Relaxed structures from a DFT study of interstitial H near the interface of pseudomorphic Si0.75Ge0.25 on Si(001)

They can include metastable forms and reference structures, such as a clean host or a free molecule. Learned potentials proposed many of the starting structures, and made any amorphous part.

A periodic cell (Ge30HSi210, charge +1), relaxed in HSE06:
241
Lattice="12.174 0 0 0 12.174 0 0 0 32.9198" pbc="T T T"
Si 7.911 0.599 0.689
Si 11.56 1.855 0.694
Si 3.034 3.03 0.713
Si 6.676 4.288 0.691
Ge 10.34 5.474 0.717
Si 1.826 6.683 0.711
Si 5.465 7.926 0.709
Ge 9.117 9.135 0.716
Ge 0.626 10.307 0.693
Si 4.266 11.564 0.718
Ge 0.011 0.026 2.088
Si 3.658 1.215 2.081
Ge 7.309 2.444 2.083
Si 10.968 3.632 2.107
Si 2.404 4.849 2.061
Si 6.105 6.11 2.055
Si 9.75 7.31 2.121
Si 1.23 8.477 2.11
Si 4.854 9.738 2.088
Si 8.468 10.98 2.089
Ge 4.247 5.497 3.437
Si 7.91 6.711 3.435
Si 1.864 0.611 3.467
Si 5.468 1.796 3.461
Si 9.163 3.029 3.477
Si 0.602 4.276 3.459
Si 11.581 7.893 3.476
Si 3.039 9.136 3.466
Si 6.668 10.354 3.46
Ge 10.304 11.569 3.498
Si 6.089 0.004 4.838
Si 3.61 7.32 4.839
Si 7.296 8.518 4.786
Si 10.975 9.709 4.826
Si 2.468 10.975 4.822
Si 9.72 1.246 4.894
Ge 1.21 2.435 4.869
Ge 4.87 3.626 4.876
Ge 8.534 4.88 4.852
Si 0.006 6.078 4.855
Si 7.887 0.643 6.22
Si 10.386 5.464 6.249
Si 1.823 6.682 6.222
Ge 5.481 7.885 6.201
Ge 9.137 9.079 6.199
Ge 0.622 10.37 6.22
Si 4.262 11.619 6.197
Si 11.535 1.826 6.27
Si 3.031 3.05 6.284
Si 6.709 4.253 6.261
Si 0.002 0.03 7.641
Si 3.659 1.227 7.617
Si 7.306 2.441 7.617
Si 10.962 3.651 7.636
Si 2.431 4.879 7.621
Si 6.083 6.053 7.62
Si 9.725 7.247 7.614
Si 1.211 8.499 7.578
Ge 4.885 9.789 7.595
Ge 8.544 10.978 7.608
Si 1.837 0.633 8.985
Si 5.48 1.858 8.975
Si 9.13 3.03 8.99
Si 0.617 4.267 8.996
Si 4.266 5.446 8.981
Si 7.908 6.647 8.968
Ge 11.558 7.917 8.998
Ge 3.009 9.146 8.995
Si 6.716 10.358 8.995
Si 10.38 11.577 9.021
Si 8.492 4.842 10.343
Ge 6.125 0.032 10.37
Si 9.735 1.214 10.363
Si 1.258 2.455 10.352
Si 4.873 3.65 10.373
Si 0.032 6.077 10.378
Ge 3.665 7.269 10.402
Ge 7.322 8.504 10.367
Si 10.957 9.764 10.406
Si 2.38 10.99 10.367
Ge 11.595 1.798 11.739
Si 3.05 3.063 11.746
Si 6.698 4.255 11.74
Ge 10.325 5.509 11.726
Si 7.958 0.631 11.784
Si 1.815 6.673 11.786
Si 5.508 7.872 11.785
Si 9.141 9.164 11.772
Si 0.611 10.346 11.761
Ge 4.227 11.584 11.751
Si 3.622 1.253 13.13
Si 7.329 2.458 13.121
Si 2.452 4.866 13.143
Si 6.113 6.06 13.141
Si 9.699 7.338 13.129
Si 1.248 8.528 13.11
Si 8.534 10.973 13.148
Ge 10.96 3.661 13.17
Ge 4.892 9.716 13.169
Si 0.014 12.134 13.157
Si 1.837 0.594 14.493
Ge 5.482 1.834 14.518
Si 9.097 3.076 14.534
Si 0.652 4.258 14.518
Si 4.286 5.466 14.5
Si 7.914 6.702 14.521
Ge 11.56 7.95 14.491
Si 3.03 9.109 14.533
Si 6.738 10.362 14.546
Si 10.356 11.559 14.513
Ge 9.719 1.222 15.907
Ge 1.234 2.419 15.918
Si 4.878 3.683 15.917
Si 8.514 4.89 15.903
Ge 0.011 6.08 15.916
Si 3.702 7.293 15.863
Si 7.324 8.525 15.894
Si 10.946 9.764 15.91
Si 2.465 10.968 15.861
Si 6.094 12.157 15.915
Si 1.914 6.653 17.241
Si 0.616 10.428 17.213
Si 7.881 0.601 17.302
Si 11.557 1.827 17.311
Si 3.08 3.055 17.297
Si 6.7 4.273 17.277
Si 10.329 5.453 17.295
Si 5.498 7.918 17.259
Si 9.13 9.144 17.278
Si 4.263 11.567 17.265
Si 1.536 8.639 18.411
Si 3.667 1.217 18.643
Si 7.293 2.442 18.646
Si 6.064 6.087 18.637
Si 9.652 7.277 18.623
Si 4.909 9.752 18.623
Si 0.007 0.008 18.665
Si 10.936 3.643 18.666
Si 2.445 4.863 18.671
Si 8.516 10.956 18.651
H 0.29 8.183 19.284
Si 1.837 0.623 20.007
Si 5.479 1.826 20.015
Si 9.113 3.035 20.019
Si 0.596 4.255 20.005
Si 4.262 5.473 20.021
Si 7.86 6.683 20.028
Si 3.121 9.163 20.04
Si 6.705 10.352 20.019
Si 10.34 11.568 20.003
Si 11.253 7.808 20.24
Si 6.082 0.001 21.376
Si 9.73 1.212 21.379
Si 1.213 2.438 21.377
Si 4.865 3.646 21.381
Si 8.502 4.858 21.38
Si 12.163 6.022 21.439
Si 3.648 7.294 21.378
Si 7.282 8.521 21.383
Si 10.91 9.787 21.435
Si 2.43 10.976 21.377
Si 7.905 0.603 22.741
Si 11.558 1.823 22.734
Si 3.036 3.046 22.738
Si 6.683 4.254 22.747
Si 5.463 7.913 22.749
Si 0.613 10.345 22.747
Si 4.257 11.569 22.741
Si 10.31 5.451 22.772
Si 1.822 6.706 22.751
Si 9.087 9.129 22.774
Si 12.166 0.002 24.1
Si 3.642 1.22 24.099
Si 7.296 2.428 24.102
Si 10.943 3.63 24.118
Si 2.428 4.868 24.101
Si 6.077 6.083 24.103
Si 9.726 7.298 24.114
Si 1.207 8.523 24.112
Si 4.857 9.742 24.103
Si 8.499 10.964 24.122
Si 1.818 0.611 25.459
Si 5.468 1.823 25.459
Si 9.115 3.03 25.471
Si 0.6 4.261 25.461
Si 4.252 5.477 25.461
Si 7.899 6.69 25.468
Si 11.554 7.911 25.467
Si 3.036 9.134 25.465
Si 6.676 10.347 25.473
Si 10.341 11.564 25.464
Si 6.071 0.001 26.826
Si 9.731 1.211 26.831
Si 1.21 2.436 26.821
Si 4.861 3.649 26.818
Si 8.51 4.861 26.824
Si 12.165 6.084 26.824
Si 3.643 7.304 26.817
Si 7.295 8.519 26.824
Si 10.948 9.739 26.824
Si 2.426 10.961 26.821
Si 7.9 0.603 28.183
Si 11.56 1.829 28.183
Si 3.038 3.044 28.179
Si 6.683 4.254 28.182
Si 10.337 5.472 28.18
Si 1.82 6.697 28.178
Si 5.469 7.908 28.176
Si 9.121 9.131 28.181
Si 0.603 10.348 28.178
Si 4.248 11.567 28.185
Si -0.001 0.001 29.537
Si 3.644 1.221 29.544
Si 7.292 2.429 29.542
Si 10.95 3.652 29.547
Si 2.431 4.872 29.535
Si 6.072 6.081 29.536
Si 9.727 7.299 29.533
Si 1.215 8.524 29.537
Si 4.865 9.734 29.531
Si 8.513 10.957 29.543
Si 1.822 0.609 30.901
Si 5.468 1.826 30.909
Si 9.118 3.038 30.898
Si 0.611 4.264 30.897
Si 4.25 5.478 30.905
Si 7.896 6.695 30.888
Si 11.558 7.907 30.882
Si 3.048 9.124 30.895
Si 6.684 10.347 30.895
Si 10.346 11.573 30.891
Si 8.49 4.866 32.241
Si 0.016 6.097 32.249
Si 7.269 8.513 32.246
Si 10.949 9.735 32.223
Si 2.471 10.96 32.244
Si 9.739 1.218 32.263
Si 1.215 2.438 32.259
Si 4.852 3.653 32.268
Si 3.645 7.303 32.271
Si 6.082 12.169 32.263

A periodic cell (Ge30HSi210, net moment 1 μB), relaxed in HSE06:
241
Lattice="12.174 0 0 0 12.174 0 0 0 32.9198" pbc="T T T"
Si 7.912 0.602 0.688
Si 11.559 1.859 0.695
Si 3.034 3.035 0.713
Si 6.676 4.292 0.691
Ge 10.341 5.478 0.716
Si 1.827 6.687 0.71
Si 5.468 7.932 0.709
Ge 9.118 9.138 0.715
Ge 0.627 10.31 0.691
Si 4.267 11.568 0.716
Ge 0.011 0.028 2.088
Si 3.658 1.217 2.08
Ge 7.308 2.446 2.083
Si 10.966 3.635 2.108
Si 2.403 4.852 2.061
Si 6.104 6.113 2.055
Si 9.75 7.312 2.122
Si 1.229 8.48 2.11
Si 4.855 9.742 2.089
Si 8.468 10.982 2.088
Ge 4.247 5.496 3.437
Si 7.91 6.71 3.436
Si 1.864 0.61 3.467
Si 5.468 1.795 3.461
Si 9.162 3.029 3.478
Si 0.601 4.275 3.46
Si 11.581 7.892 3.477
Si 3.039 9.135 3.466
Si 6.668 10.353 3.461
Ge 10.304 11.568 3.498
Si 6.088 0.002 4.838
Si 3.609 7.317 4.84
Si 7.294 8.515 4.787
Si 10.974 9.706 4.827
Si 2.467 10.973 4.822
Si 9.719 1.243 4.896
Ge 1.209 2.433 4.869
Ge 4.868 3.624 4.877
Ge 8.533 4.878 4.854
Si 0.004 6.075 4.857
Si 7.887 0.637 6.222
Si 1.823 6.677 6.224
Ge 5.48 7.877 6.202
Ge 9.136 9.072 6.201
Ge 0.621 10.363 6.221
Si 4.262 11.612 6.198
Si 11.535 1.82 6.271
Si 3.03 3.044 6.285
Si 6.708 4.247 6.263
Si 10.385 5.459 6.252
Si 0.001 0.022 7.642
Si 3.658 1.219 7.618
Si 7.305 2.433 7.619
Si 10.961 3.644 7.638
Si 2.429 4.872 7.623
Si 6.08 6.045 7.624
Si 9.723 7.24 7.618
Si 1.209 8.492 7.581
Ge 4.881 9.78 7.595
Ge 8.541 10.97 7.61
Si 1.837 0.622 8.986
Si 5.479 1.846 8.976
Si 9.13 3.019 8.992
Si 0.616 4.257 9
Si 4.263 5.434 8.987
Si 7.905 6.637 8.972
Ge 11.556 7.906 9.002
Ge 3.006 9.135 8.999
Si 6.712 10.344 8.996
Si 10.379 11.565 9.021
Si 8.491 4.83 10.346
Ge 6.117 0.015 10.369
Si 9.734 1.2 10.363
Si 1.258 2.443 10.354
Si 4.87 3.634 10.377
Si 0.029 6.065 10.383
Ge 3.661 7.258 10.406
Ge 7.318 8.492 10.372
Si 10.955 9.753 10.411
Si 2.377 10.978 10.371
Ge 11.595 1.781 11.739
Si 6.696 4.239 11.742
Ge 10.322 5.495 11.731
Si 7.954 0.609 11.777
Si 3.05 3.041 11.754
Si 1.812 6.659 11.791
Si 5.503 7.86 11.791
Si 9.14 9.149 11.776
Si 0.61 10.33 11.767
Ge 4.223 11.567 11.759
Si 3.612 1.229 13.147
Si 7.321 2.43 13.111
Si 2.454 4.849 13.143
Si 6.109 6.044 13.143
Si 9.699 7.325 13.136
Si 1.245 8.512 13.12
Si 8.532 10.957 13.15
Ge 10.959 3.642 13.169
Ge 4.884 9.7 13.182
Si 0.013 12.12 13.161
Si 1.83 0.558 14.516
Ge 5.481 1.814 14.523
Si 9.089 3.043 14.517
Si 0.653 4.239 14.513
Si 4.283 5.454 14.504
Si 7.91 6.688 14.522
Ge 11.559 7.93 14.502
Si 3.024 9.09 14.549
Si 10.355 11.541 14.514
Si 6.737 10.345 14.55
Ge 9.717 1.203 15.907
Ge 1.232 2.402 15.919
Si 4.878 3.668 15.916
Si 8.504 4.853 15.877
Ge 0.025 6.054 15.916
Si 3.689 7.268 15.875
Si 7.32 8.511 15.902
Si 10.949 9.757 15.916
Si 2.434 10.928 15.9
Si 6.087 12.137 15.923
Si 7.88 0.585 17.306
Si 11.556 1.81 17.314
Si 3.084 3.038 17.296
Si 6.7 4.265 17.273
Si 10.318 5.415 17.252
Si 1.902 6.663 17.264
Si 5.49 7.907 17.261
Si 9.137 9.125 17.276
Si 0.604 10.344 17.271
Si 4.253 11.542 17.27
Si 3.667 1.199 18.642
Si 7.296 2.437 18.644
Si 6.094 6.09 18.639
Si 9.706 7.243 18.576
Si 1.29 8.498 18.573
Si 4.867 9.725 18.637
Si 10.947 3.637 18.658
Si 2.454 4.852 18.656
Si 8.511 10.937 18.657
Si 0.006 12.156 18.657
Si 11.687 7.57 19.742
Si 1.839 0.591 20.004
Si 5.478 1.825 20.012
Si 9.109 3.07 20.013
Si 0.625 4.213 20.002
Si 4.275 5.474 20.01
Si 7.911 6.711 20.011
Si 3.048 9.12 20.012
Si 6.681 10.35 20.012
Si 10.313 11.645 20.002
H 11.258 8.835 20.67
Si 6.082 0.005 21.375
Si 9.717 1.264 21.382
Si 1.228 2.404 21.371
Si 4.871 3.651 21.373
Si 8.508 4.891 21.372
Si 0.029 6.006 21.38
Si 3.658 7.298 21.369
Si 7.296 8.534 21.37
Si 2.438 10.949 21.366
Si 10.837 10.078 21.631
Si 7.903 0.618 22.741
Si 11.562 1.839 22.733
Si 3.041 3.049 22.731
Si 6.69 4.27 22.736
Si 10.339 5.491 22.727
Si 1.829 6.707 22.729
Si 5.475 7.921 22.736
Si 4.254 11.574 22.735
Si 9.06 9.159 22.804
Si 0.643 10.409 22.797
Si 0.004 0.047 24.134
Si 3.647 1.228 24.097
Si 7.298 2.445 24.098
Si 10.954 3.668 24.092
Si 2.43 4.878 24.091
Si 6.082 6.095 24.095
Si 9.739 7.312 24.098
Si 1.207 8.527 24.096
Si 4.862 9.749 24.096
Si 8.485 10.989 24.14
Si 1.831 0.647 25.482
Si 5.471 1.838 25.457
Si 9.128 3.052 25.453
Si 0.605 4.279 25.455
Si 4.255 5.49 25.453
Si 7.909 6.704 25.455
Si 11.558 7.927 25.461
Si 3.035 9.144 25.453
Si 6.663 10.369 25.485
Si 10.341 11.582 25.467
Si 6.063 0.02 26.835
Si 9.733 1.233 26.826
Si 1.217 2.467 26.834
Si 4.862 3.664 26.814
Si 8.515 4.876 26.815
Si 12.168 6.1 26.818
Si 3.645 7.317 26.81
Si 7.298 8.531 26.816
Si 10.95 9.754 26.822
Si 2.428 10.973 26.816
Si 7.902 0.621 28.179
Si 11.563 1.844 28.183
Si 3.044 3.066 28.186
Si 6.687 4.267 28.175
Si 10.34 5.484 28.174
Si 1.823 6.711 28.174
Si 5.472 7.918 28.169
Si 9.123 9.142 28.177
Si 0.606 10.361 28.175
Si 4.243 11.581 28.189
Si 0 0.013 29.534
Si 3.641 1.235 29.546
Si 7.292 2.442 29.54
Si 10.951 3.665 29.546
Si 2.434 4.891 29.54
Si 6.073 6.092 29.532
Si 9.728 7.309 29.529
Si 1.217 8.536 29.534
Si 4.867 9.744 29.528
Si 8.515 10.969 29.537
Si 1.82 0.619 30.903
Si 5.468 1.835 30.908
Si 9.119 3.047 30.897
Si 0.612 4.274 30.897
Si 4.254 5.491 30.907
Si 7.898 6.703 30.886
Si 11.56 7.915 30.879
Si 3.051 9.132 30.893
Si 6.686 10.356 30.892
Si 10.347 11.581 30.888
Si 8.49 4.873 32.24
Si 0.016 6.106 32.248
Si 7.271 8.521 32.243
Si 10.95 9.742 32.221
Si 2.471 10.967 32.242
Si 6.082 0.003 32.261
Si 9.738 1.225 32.261
Si 1.214 2.446 32.26
Si 4.852 3.661 32.268
Si 3.647 7.313 32.272

A periodic cell (Ge30HSi210, charge -1), relaxed in HSE06:
241
Lattice="12.174 0 0 0 12.174 0 0 0 32.9198" pbc="T T T"
Si 7.918 0.596 0.681
Si 11.567 1.852 0.686
Si 3.04 3.029 0.705
Si 6.682 4.286 0.683
Ge 10.347 5.472 0.709
Si 1.833 6.681 0.702
Si 5.472 7.924 0.7
Ge 9.124 9.133 0.709
Ge 0.634 10.304 0.684
Si 4.273 11.562 0.709
Si 6.109 6.108 2.049
Ge 0.016 0.022 2.082
Si 3.662 1.212 2.075
Ge 7.313 2.441 2.077
Si 10.972 3.629 2.101
Si 2.408 4.847 2.055
Si 9.754 7.307 2.116
Si 1.234 8.475 2.104
Si 4.859 9.736 2.083
Si 8.473 10.977 2.083
Ge 4.25 5.494 3.433
Si 7.913 6.708 3.432
Si 1.868 0.607 3.463
Si 5.471 1.793 3.457
Si 9.167 3.026 3.474
Si 0.605 4.273 3.456
Si 11.585 7.89 3.473
Si 3.042 9.133 3.462
Si 6.671 10.351 3.457
Ge 10.308 11.566 3.494
Si 6.09 0 4.836
Si 3.611 7.316 4.838
Si 7.296 8.513 4.785
Si 10.976 9.705 4.826
Si 2.469 10.972 4.821
Si 9.721 1.242 4.894
Ge 1.211 2.432 4.867
Ge 4.87 3.622 4.875
Ge 8.535 4.876 4.851
Si 0.007 6.074 4.854
Si 7.887 0.639 6.221
Si 1.823 6.678 6.224
Ge 5.481 7.88 6.203
Ge 9.136 9.074 6.2
Ge 0.622 10.365 6.222
Si 4.263 11.614 6.198
Si 11.534 1.822 6.271
Si 3.03 3.046 6.285
Si 6.709 4.248 6.263
Si 10.386 5.46 6.252
Si 0 0.025 7.644
Si 3.657 1.222 7.619
Si 7.304 2.436 7.62
Si 10.959 3.647 7.64
Si 2.429 4.875 7.624
Si 6.08 6.047 7.625
Si 9.722 7.242 7.619
Si 1.209 8.494 7.582
Ge 4.882 9.783 7.599
Ge 8.541 10.972 7.612
Si 1.835 0.627 8.99
Si 5.476 1.852 8.979
Si 9.126 3.025 8.997
Si 0.614 4.263 9.002
Si 4.262 5.441 8.989
Si 7.904 6.642 8.974
Ge 11.554 7.911 9.005
Ge 3.005 9.14 9.003
Si 6.712 10.352 9.001
Si 10.377 11.57 9.024
Ge 6.114 0.024 10.377
Si 9.73 1.206 10.368
Si 1.255 2.45 10.359
Si 4.867 3.642 10.382
Si 8.485 4.838 10.354
Si 0.026 6.071 10.388
Ge 3.659 7.263 10.412
Ge 7.315 8.498 10.377
Si 10.951 9.759 10.416
Si 2.374 10.984 10.376
Ge 11.591 1.787 11.744
Ge 10.317 5.505 11.738
Si 7.949 0.625 11.788
Si 3.046 3.054 11.759
Si 6.688 4.251 11.754
Si 1.807 6.668 11.798
Si 5.5 7.869 11.799
Si 9.134 9.158 11.783
Si 0.607 10.337 11.773
Ge 4.219 11.574 11.766
Si 3.61 1.241 13.148
Si 7.318 2.448 13.129
Si 9.692 7.335 13.146
Si 1.238 8.52 13.13
Ge 10.953 3.649 13.174
Si 2.449 4.86 13.153
Si 6.099 6.056 13.158
Ge 4.878 9.707 13.19
Si 8.52 10.968 13.155
Si 0.01 12.127 13.168
Si 1.831 0.568 14.519
Ge 5.475 1.819 14.534
Si 9.089 3.067 14.54
Si 0.645 4.246 14.52
Si 4.268 5.476 14.526
Si 7.9 6.703 14.535
Ge 11.55 7.942 14.516
Si 10.344 11.552 14.514
Si 3.016 9.1 14.56
Si 6.728 10.353 14.562
Ge 9.713 1.215 15.915
Ge 1.232 2.411 15.922
Si 4.873 3.68 15.92
Si 8.512 4.885 15.906
Ge 0.014 6.058 15.925
Si 3.672 7.29 15.909
Si 7.296 8.517 15.918
Si 10.93 9.773 15.922
Si 2.441 10.944 15.904
Si 6.068 12.138 15.94
Si 7.872 0.584 17.308
Si 11.556 1.821 17.318
Si 3.081 3.053 17.302
Si 6.699 4.273 17.276
Si 10.318 5.466 17.297
Si 1.867 6.691 17.284
Si 5.465 7.947 17.296
Si 9.119 9.124 17.283
Si 0.601 10.363 17.251
Si 4.255 11.511 17.304
Si 3.669 1.204 18.631
Si 7.296 2.437 18.643
Si 6.085 6.097 18.629
Si 1.187 8.519 18.581
Si 10.947 3.652 18.659
Si 2.445 4.87 18.662
Si 9.735 7.304 18.653
Si 4.739 9.687 18.731
Si 8.496 10.937 18.66
Si 0.002 12.165 18.657
Si 1.837 0.635 19.998
Si 5.482 1.809 20.011
Si 9.123 3.038 20.012
Si 0.604 4.271 20.011
Si 4.288 5.459 20.008
Si 7.904 6.696 19.999
Si 11.581 7.92 19.992
Si 6.649 10.318 19.984
Si 10.337 11.555 20.005
Si 2.78 9.043 20.204
H 1.455 8.604 21.198
Si 9.744 1.213 21.366
Si 1.218 2.447 21.364
Si 4.877 3.634 21.368
Si 8.521 4.873 21.363
Si 0.011 6.103 21.359
Si 3.699 7.253 21.393
Si 7.311 8.525 21.362
Si 10.973 9.739 21.358
Si 2.446 11.026 21.391
Si 6.105 12.155 21.359
Si 7.921 0.6 22.724
Si 11.57 1.823 22.727
Si 3.044 3.047 22.73
Si 6.7 4.256 22.728
Si 10.357 5.479 22.714
Si 1.838 6.705 22.714
Si 5.507 7.902 22.734
Si 9.142 9.134 22.714
Si 0.626 10.348 22.709
Si 4.282 11.586 22.732
Si 3.658 1.224 24.093
Si 7.31 2.428 24.084
Si 10.961 3.653 24.081
Si 2.427 4.875 24.085
Si 6.099 6.08 24.096
Si 9.748 7.305 24.078
Si 1.228 8.527 24.073
Si 4.872 9.737 24.078
Si 8.53 10.951 24.087
Si 12.171 12.164 24.084
Si 1.823 0.61 25.442
Si 5.483 1.83 25.449
Si 9.136 3.039 25.443
Si 0.613 4.254 25.448
Si 4.261 5.473 25.442
Si 7.928 6.689 25.447
Si 11.578 7.915 25.438
Si 3.045 9.131 25.442
Si 6.697 10.344 25.44
Si 10.35 11.57 25.451
Si 9.74 1.217 26.812
Si 1.22 2.432 26.809
Si 4.876 3.655 26.807
Si 8.529 4.862 26.807
Si 0.003 6.086 26.801
Si 3.657 7.304 26.797
Si 7.312 8.518 26.8
Si 10.961 9.738 26.801
Si 2.439 10.96 26.799
Si 6.089 12.171 26.802
Si 7.91 0.608 28.166
Si 11.57 1.825 28.17
Si 3.049 3.044 28.164
Si 6.699 4.258 28.168
Si 10.354 5.471 28.165
Si 1.832 6.696 28.158
Si 5.484 7.908 28.155
Si 9.135 9.131 28.163
Si 0.615 10.347 28.159
Si 4.262 11.566 28.164
Si 3.656 1.22 29.527
Si 7.301 2.43 29.53
Si 10.962 3.651 29.534
Si 2.441 4.872 29.521
Si 6.084 6.084 29.523
Si 9.737 7.298 29.518
Si 1.225 8.523 29.52
Si 4.876 9.733 29.513
Si 8.524 10.957 29.525
Si 0.008 12.171 29.523
Si 1.832 0.607 30.887
Si 5.476 1.826 30.898
Si 9.128 3.037 30.887
Si 0.622 4.263 30.886
Si 4.26 5.479 30.892
Si 7.907 6.695 30.877
Si 11.568 7.905 30.869
Si 3.058 9.123 30.88
Si 6.694 10.347 30.881
Si 10.355 11.57 30.88
Si 1.224 2.435 32.248
Si 8.497 4.864 32.231
Si 0.023 6.096 32.238
Si 7.277 8.513 32.236
Si 10.956 9.732 32.213
Si 2.479 10.957 32.232
Si 9.746 1.215 32.253
Si 4.858 3.652 32.258
Si 3.653 7.302 32.26
Si 6.089 12.168 32.252
